Relaxed structures from a DFT study of interstitial H near the interface of HfO2/SiO2 on Si(110)

They can include metastable forms and reference structures, such as a clean host or a free molecule. Learned potentials proposed many of the starting structures, and made any amorphous part.

A periodic cell (H9Hf68O260Si244, charge -1), relaxed in HSE06:
581
Lattice="10.8885 11.549 0 -10.8885 11.549 0 -0.6497 0.8591 35.8661" pbc="T T T"
Si 2.369 5.88 0.195
Si -8.356 9.871 0.214
Si 2.376 17.405 0.182
Si -2.884 6.018 0.262
Si 1.146 7.936 0.34
Si -4.202 7.985 0.271
Si 6.666 7.952 0.308
Si 2.519 9.881 0.257
Si 6.756 15.514 0.35
Si -2.888 17.544 0.303
Si 1.158 19.464 0.31
Si -3.006 10.047 0.351
Si 7.831 10.01 0.432
Si -4.148 15.515 0.381
Si 1.088 3.954 0.538
Si -9.692 11.77 0.533
Si -4.409 11.937 0.538
Si 8.073 13.582 0.524
Si -8.333 13.687 0.451
Si 2.565 13.694 0.491
Si 1.21 11.786 0.581
Si 6.454 11.929 0.566
Si -2.803 13.604 0.552
Si 1.086 15.497 0.561
Si 3.887 5.963 2.108
Si 3.908 17.514 2.086
Si -5.611 7.916 2.187
Si 5.266 7.898 2.22
Si -7.034 9.805 2.212
Si 3.861 9.799 2.234
Si -1.569 5.981 2.263
Si -0.191 7.924 2.301
Si -1.585 9.857 2.281
Si -5.572 15.618 2.29
Si 5.342 15.624 2.276
Si -1.569 17.533 2.29
Si -0.182 19.468 2.285
Si -1.583 21.396 2.313
Si -0.136 0.165 2.447
Si -1.465 2.093 2.415
Si -0.213 4.056 2.446
Si -5.739 11.757 2.406
Si 5.14 11.759 2.436
Si -6.995 13.726 2.372
Si -1.473 13.654 2.448
Si 3.911 13.74 2.396
Si -0.151 11.725 2.464
Si -0.215 15.61 2.466
Si 2.56 5.985 4.131
Si 2.575 17.538 4.118
Si -2.899 6 4.199
Si -4.294 7.895 4.161
Si 1.163 7.892 4.222
Si 6.594 7.892 4.182
Si -8.341 9.796 4.194
Si -2.921 9.812 4.217
Si 2.542 9.794 4.205
Si 7.971 9.806 4.242
Si -4.277 11.737 4.246
Si -4.257 15.623 4.235
Si 6.646 15.622 4.227
Si -2.904 17.545 4.218
Si 1.171 19.441 4.21
Si 1.179 4.086 4.312
Si -9.664 11.733 4.305
Si 1.227 11.737 4.31
Si 6.622 11.736 4.256
Si -8.372 13.706 4.269
Si -2.934 13.671 4.274
Si 2.519 13.714 4.28
Si 7.969 13.668 4.254
Si 1.187 15.644 4.32
Si -1.551 5.988 6.133
Si 3.89 5.978 6.103
Si -5.627 7.891 6.096
Si 5.256 7.889 6.11
Si -6.973 9.812 6.121
Si -1.552 9.812 6.145
Si 3.915 9.814 6.129
Si -5.627 15.612 6.141
Si 5.269 15.611 6.133
Si -1.55 17.537 6.144
Si 3.898 17.527 6.094
Si -0.167 19.441 6.15
Si -1.543 2.128 6.177
Si -0.19 4.066 6.221
Si -0.173 7.895 6.157
Si -5.632 11.748 6.151
Si -0.189 11.743 6.163
Si 5.26 11.749 6.156
Si 10.7 11.741 6.16
Si -6.977 13.685 6.154
Si -1.543 13.679 6.184
Si 3.916 13.687 6.161
Si -0.188 15.618 6.227
Si -1.548 21.357 6.162
Si -2.919 5.983 8.037
Si -4.296 7.889 8.026
Si 6.59 7.888 8.036
Si -9.679 11.743 8.024
Si 1.209 11.744 8.028
Si -2.92 17.532 8.044
Si 1.189 4.05 8.139
Si 2.557 5.965 8.071
Si 1.21 7.904 8.061
Si -8.323 9.822 8.058
Si -2.933 9.81 8.063
Si 2.565 9.823 8.065
Si 7.955 9.807 8.074
Si -4.277 11.753 8.066
Si 6.614 11.752 8.071
Si -8.334 13.681 8.071
Si -2.908 13.679 8.109
Si 2.556 13.681 8.077
Si 7.981 13.678 8.104
Si -4.271 15.6 8.062
Si 1.192 15.599 8.142
Si 6.619 15.6 8.058
Si 2.562 17.513 8.064
Si 1.213 19.451 8.057
Si -1.489 5.995 9.897
Si -5.658 7.885 9.946
Si -0.206 11.728 9.865
Si -1.489 17.544 9.901
Si -0.208 23.277 9.861
Si -1.501 2.121 10.011
Si 3.897 5.93 10.032
Si -0.156 7.917 9.964
Si 5.229 7.885 9.955
Si -6.996 9.824 10.022
Si -1.553 9.817 9.97
Si 3.893 9.825 10.028
Si -5.64 11.752 9.977
Si 5.25 11.752 9.981
Si -7.013 13.686 10.018
Si -1.5 13.67 10.012
Si 3.877 13.685 10.024
Si -5.599 15.576 10.001
Si 5.291 15.576 10
Si 3.899 17.479 10.028
Si -0.154 19.464 9.961
Si -1.551 21.364 9.976
Si -0.178 4.07 10.068
Si -0.177 15.619 10.069
Si -9.782 11.73 11.742
Si 1.109 11.728 11.748
Si -2.812 5.997 11.787
Si -4.197 7.875 11.767
Si 6.691 7.878 11.775
Si -8.536 13.715 11.845
Si -4.046 15.569 11.791
Si 6.842 15.571 11.792
Si -2.816 17.545 11.787
Si 1.229 7.862 11.867
Si -2.873 9.824 11.928
Si 8.02 9.824 11.936
Si -4.238 11.767 11.851
Si 6.653 11.766 11.852
Si 2.354 13.715 11.852
Si 1.226 19.409 11.867
Si 2.53 5.936 11.985
Si -8.39 9.838 11.952
Si 2.503 9.839 11.962
Si -2.796 13.603 11.972
Si 8.089 13.604 11.973
Si 2.532 17.485 11.984
Si 1.014 4.066 12.121
Si 1.016 15.616 12.12
Si -5.528 15.648 13.513
Si 5.362 15.648 13.516
Si -5.757 11.974 13.601
Si 5.137 11.977 13.603
Si -7.063 13.89 13.588
Si 3.828 13.891 13.595
Si -5.516 8.003 13.663
Si 5.376 8.006 13.673
Si -6.811 9.911 13.719
Si 4.082 9.915 13.734
Si -0.144 11.703 13.694
Si -0.145 23.264 13.69
Si -1.62 5.991 13.791
Si 4.063 6.005 13.792
Si -0.092 7.78 13.77
Si -1.416 9.682 13.824
Si -1.626 17.537 13.79
Si 4.062 17.551 13.793
Si -0.098 19.324 13.771
Si -1.409 21.237 13.832
Si -1.684 1.895 14.101
Si -0.464 3.986 14.138
Si -1.675 13.442 14.096
Si -0.458 15.536 14.135
O 1.219 11.844 14.662
O -9.669 11.882 14.652
H -2.612 6.202 14.882
O -4.548 8.342 14.942
H -5.048 12.206 14.861
H 5.854 12.216 14.856
H -2.616 17.746 14.882
O 6.347 8.346 14.95
O -7.602 14.334 15.113
O 3.293 14.333 15.122
O 0.819 7.809 15.168
O -5.261 15.503 15.176
O 5.632 15.505 15.18
O 0.81 19.329 15.172
O 3.508 5.473 15.28
O -2.147 9.314 15.261
O -7.066 9.67 15.338
O 3.511 17.022 15.284
O -2.147 20.881 15.268
O 3.845 9.687 15.358
O -2.651 13.017 15.377
O 8.241 13.021 15.393
O 0.225 4.22 15.643
O 0.238 15.775 15.635
Si -6.78 15.579 15.833
Si 4.114 15.58 15.841
Si -3.622 9.219 15.926
Si 7.268 9.231 15.933
O -4.03 10.783 16.103
O 6.853 10.793 16.115
Si -9.634 11.53 16.217
Si 1.251 11.527 16.234
O 0.432 21.693 16.325
O 0.42 10.149 16.384
Si 0.902 20.163 16.543
Si 0.908 8.616 16.556
Si -3.256 12.125 16.616
Si 7.629 12.133 16.633
Si -7.461 9.88 16.869
Si 3.436 9.888 16.886
O -8.189 11.329 16.894
O 2.697 11.331 16.911
O -10.37 12.677 17.016
O 0.533 12.705 17.004
Si -0.146 4.482 17.185
O 2.402 8.663 17.171
Si -0.127 16.052 17.176
O 2.393 20.209 17.168
O -3.709 8.471 17.334
O 7.183 8.486 17.343
O -1.486 16.927 17.334
O -1.502 5.358 17.351
O -6.831 15.462 17.417
O 4.065 15.465 17.426
O -4.334 12.959 17.51
O 6.554 12.972 17.531
O -2.069 11.652 17.609
O 8.805 11.653 17.635
O -0.062 8.009 17.663
O -0.08 19.6 17.662
O -0.468 3.142 18.019
O 1.042 5.239 17.977
O -0.44 14.718 18.022
O 1.059 16.825 17.958
O -6.376 9.882 18.063
O 4.514 9.894 18.088
Si 0.494 1.919 18.398
Si 0.514 13.486 18.394
O -3.831 5.888 18.644
O -3.826 17.444 18.625
Si -2.245 5.745 18.712
Si -2.238 17.309 18.69
O -8.94 13.86 18.998
O 1.967 13.869 19.002
Si -4.341 13.357 19.09
Si 6.539 13.359 19.114
O -1.896 7.321 19.154
Hf -4.019 7.939 19.179
Si -0.396 7.989 19.223
O -1.895 18.88 19.153
Hf -4.024 19.489 19.183
Si -0.402 19.562 19.224
O -3.569 14.734 19.302
O 7.325 14.725 19.346
Hf -7.212 15.262 19.34
Hf 3.681 15.266 19.352
Hf -1.718 11.132 19.466
Hf 9.136 11.141 19.498
O -0.086 1.008 19.639
Si 1.248 5.52 19.582
Si -6.643 9.466 19.63
O -0.065 12.561 19.625
Si 1.268 17.105 19.563
O -6.101 7.89 19.654
O 4.793 7.904 19.677
Si 4.238 9.474 19.653
O -5.846 13.6 19.735
O 2.83 5.543 19.805
O -3.122 9.633 19.825
O 5.035 13.61 19.756
O 2.851 17.116 19.794
O -0.475 9.43 19.949
O 7.733 9.633 19.858
O -3.568 12.178 19.94
O 0.614 18.549 19.95
O 0.598 6.966 19.965
O 7.287 12.17 19.969
O -0.499 20.996 19.963
O -1.883 4.987 20.094
O -8.119 9.804 20.133
O 2.754 9.796 20.139
O -1.88 16.54 20.065
O 0.591 15.943 20.444
O 0.574 4.355 20.467
O -5.855 16.342 20.494
O 5.037 16.335 20.518
Hf -3.875 4.553 20.741
O -5.589 10.113 20.659
O 5.257 10.134 20.714
Hf -3.877 16.107 20.7
O -4.163 6.728 21.012
O -4.161 18.269 21.005
Hf -9.255 13.003 21.071
Hf 1.652 12.998 21.07
O -7.858 14.484 21.115
O 3.027 14.495 21.132
Hf 4.523 18.2 21.434
Hf 4.524 6.643 21.456
Hf -3.925 10.759 21.548
O -1.808 11.281 21.499
O 9.046 11.293 21.536
Hf 6.931 10.759 21.596
O -7.69 12.023 21.789
O 3.213 12.026 21.793
Hf -0.767 4.66 21.935
Hf -0.763 16.246 21.9
O 3.117 7.961 22.029
O -10.146 11.192 21.991
O 0.759 11.186 21.981
Hf -6.264 13.643 21.967
Hf 4.616 13.657 22
O -4.466 14.61 22.022
O 3.111 19.514 22.01
O -1.302 7.447 22.107
Hf -8.371 9.994 22.147
O 6.418 14.612 22.076
O -1.31 18.992 22.097
Hf -0.854 9.433 22.225
Hf 2.523 9.988 22.156
Hf -0.873 20.989 22.241
O -2.786 5.039 22.529
O -3.065 9.203 22.535
O -2.789 16.574 22.505
O -5.191 11.981 22.568
O 5.696 12.01 22.638
O -3.08 20.746 22.556
O -1.426 2.881 22.715
O -1.372 14.453 22.651
O 1.031 2.158 22.809
O 3.446 5.58 22.83
Hf -3.119 7.133 22.809
O 1.065 13.684 22.827
O 3.433 17.131 22.799
Hf -3.126 18.675 22.809
O 0.976 20.335 22.947
O 0.555 5.548 22.981
O 0.985 8.781 22.959
O 0.565 17.1 22.973
O -5.25 7.4 23.109
O 5.643 7.409 23.101
Hf -0.711 12.43 23.229
Hf -0.72 0.883 23.259
Hf 1.82 6.97 23.477
Hf 1.814 18.531 23.451
O -7.038 9.993 23.734
O -7.098 14.434 23.692
Hf -3.25 14.491 23.696
O 3.779 14.451 23.729
O 3.834 10.024 23.759
O -2.598 12.566 23.833
Hf 7.6 14.451 23.778
O -1.092 10.491 23.878
O -1.094 22.034 23.899
O 8.281 12.541 23.958
O -4.868 16.251 24.438
Hf -5.834 11.667 24.525
O 5.999 16.233 24.465
Hf -5.964 8.487 24.643
Hf 4.917 8.487 24.643
O -4.54 10.101 24.608
Hf 5.006 11.667 24.596
Hf -6.837 16.324 24.56
Hf 4.035 16.405 24.55
O 6.334 10.137 24.663
O -4.757 13.41 24.701
Hf -8.938 13.829 24.739
Hf 1.935 13.853 24.746
O -2.518 18.288 24.744
O -2.545 6.757 24.761
O 3.36 7.153 24.848
O 6.073 13.418 24.818
O 3.371 18.665 24.827
O -10.643 12.686 25.005
O 0.209 12.704 25.014
O -7.691 12.276 25.149
O 2.087 4.273 25.247
O 3.152 12.329 25.263
O 2.118 15.836 25.286
O 0.726 18.364 25.348
O 0.694 6.79 25.372
Hf -2.585 10.518 25.436
Hf 8.336 10.591 25.491
O -2.884 15.091 25.599
O -2.924 3.523 25.669
Hf -3.71 5.451 26.023
O -5 7.084 26.019
O -1.135 9.227 26.011
Hf -3.715 17.007 26.016
O -4.999 18.639 26.011
O -1.174 20.761 26.035
Hf -1.067 7.339 26.133
Hf -1.054 18.887 26.112
O -2.021 12.05 26.473
O 3.905 5.395 26.628
O -6.325 9.25 26.622
O 4.505 9.219 26.592
O -5.52 11.813 26.593
O 9.011 12.05 26.55
Hf -4.38 13.913 26.649
O 5.259 11.817 26.661
O 3.908 16.987 26.674
Hf 1.761 5.642 26.817
O -9.203 13.576 26.844
Hf 6.44 13.914 26.767
O -6.4 14.226 26.773
Hf 1.773 17.261 26.823
O 1.609 13.604 26.885
O -3.507 9.816 27.079
O 7.38 9.922 27.137
Hf -10.851 12.123 27.107
Hf -0.106 12.082 27.054
O 4.409 14.123 27.224
O -2.257 6.102 27.32
Hf -7.499 12.365 27.273
O -2.266 17.706 27.321
O -9.088 10.854 27.363
O 1.71 10.856 27.396
Hf 3.253 12.352 27.416
O -4.597 15.833 27.392
O 6.228 15.847 27.407
Hf 4.444 7.287 27.46
Hf -6.386 7.359 27.491
O 2.432 7.549 27.61
O 0.166 16.229 27.569
O 2.497 19.118 27.611
O 0.208 4.679 27.677
Hf 5.688 10.182 27.92
O -0.145 7.442 27.997
Hf -5.128 10.229 27.972
O -0.05 18.953 27.957
Hf 1.1 9.043 28.273
Hf 1.162 20.618 28.269
Hf -6.47 15.595 28.354
Hf 4.406 15.754 28.436
O 2.524 4.657 28.51
O -0.555 10.467 28.487
O -4.251 13.321 28.532
O -0.424 13.33 28.475
O 6.868 13.268 28.545
O 2.469 16.122 28.487
O -0.423 22.022 28.532
O -0.15 1.742 28.621
Hf 1.049 14.61 28.688
O -7.697 13.694 28.821
Hf 1.271 3.071 28.916
O 5.343 8.465 28.911
Hf -1.083 5.66 29.01
O -5.492 8.514 28.977
O -6.64 11.44 28.977
O 4.286 11.426 29.019
Hf -1.098 17.237 28.978
O -5.985 17.542 29.005
O 4.919 17.622 29.056
O 2.634 13.379 29.263
O -2.974 11.381 29.534
O 8.134 11.398 29.683
O -2.606 16.195 29.741
O -2.655 4.687 29.752
Si -1.525 10.675 29.781
Si -3.715 12.78 29.947
Si -1.319 22.248 29.877
Si 7.346 12.769 29.995
O 1.697 8.974 30.09
O 0.208 15.891 30.136
O 1.757 20.501 30.081
O 0.167 4.304 30.237
O -1.939 9.234 30.29
O 4.652 14.847 30.337
O -6.118 14.918 30.337
O -1.682 20.799 30.399
Hf -6.885 12.814 30.54
O -1.138 6.843 30.61
Hf 5.355 7.177 30.596
Hf 4.108 12.691 30.587
O -2.645 13.763 30.628
O -1.142 18.352 30.606
Hf -5.539 7.215 30.678
O 8.321 13.825 30.71
H -8.795 14.026 30.675
O -0.646 11.493 30.858
O -4.966 12.493 30.916
O 6.037 12.47 30.892
O -0.407 23.076 30.915
O -3.669 19.112 30.983
Si -2.751 3.836 31.111
Si -2.729 15.317 31.081
O -3.685 7.468 31.166
Si -2.144 7.935 31.204
Si -2.12 19.483 31.19
O 3.983 8.376 31.306
O -6.904 8.389 31.409
Si 2.401 8.482 31.479
Si 2.391 20.034 31.509
O 0.397 13.838 31.624
Si 0.053 15.428 31.697
Si -5.675 15.644 31.742
Si 5.139 15.612 31.734
O 4.736 17.147 31.724
Si -0.019 3.93 31.823
O -6.055 17.184 31.769
O 1.792 7.051 31.924
O -4.073 15.538 31.933
O 6.736 15.522 31.893
O 1.777 18.591 31.923
O 0.19 2.36 32.027
O -7.671 11.796 32.072
O 3.266 11.811 32.129
Si -0.294 12.434 32.1
O -1.491 15.622 32.105
O -1.575 4.251 32.161
Si -11.187 12.405 32.251
O -1.845 8.414 32.727
O 2.052 9.503 32.67
O 1.098 16.192 32.664
O 1.986 21.058 32.673
O 1.054 4.705 32.751
O -6.435 14.686 32.837
O 4.405 14.653 32.842
O -1.936 19.84 32.759
O -1.641 12.695 32.949
O 0.797 11.722 33.036
O 9.145 12.43 32.978
Si -8.627 11.038 33.119
Si 2.251 11.035 33.117
Si 1.281 6.24 33.209
O -10.08 11.729 33.201
Si 1.27 17.732 33.179
O -0.169 6.707 33.721
O -0.201 18.145 33.677
Si -1.322 7.752 34.08
Si -1.331 19.205 34.085
O 2.272 6.46 34.5
Si 8.874 12.617 34.543
Si -1.934 12.718 34.523
Si -6.538 14.626 34.453
Si 4.332 14.609 34.467
O 2.247 17.947 34.48
O -8.127 10.939 34.685
O 2.684 10.983 34.694
O -2.509 6.961 34.846
H -5.751 8.82 34.946
O -2.723 11.354 34.925
O 8.059 13.974 34.922
O -8.081 14.626 34.935
O -2.487 18.431 34.91
H 5.121 8.801 34.979
O -0.675 8.889 35.036
O 8.119 11.261 35.004
O 5.001 13.242 35.04
O -5.859 13.261 35.02
O -2.737 14.057 34.971
O 2.792 14.628 34.955
O -5.791 15.972 34.987
O 5.097 15.957 34.968
O -0.648 20.36 34.993
O -0.501 12.797 35.225
O -0.593 1.25 35.254
H -0.527 4.655 35.281
H -0.511 16.171 35.295
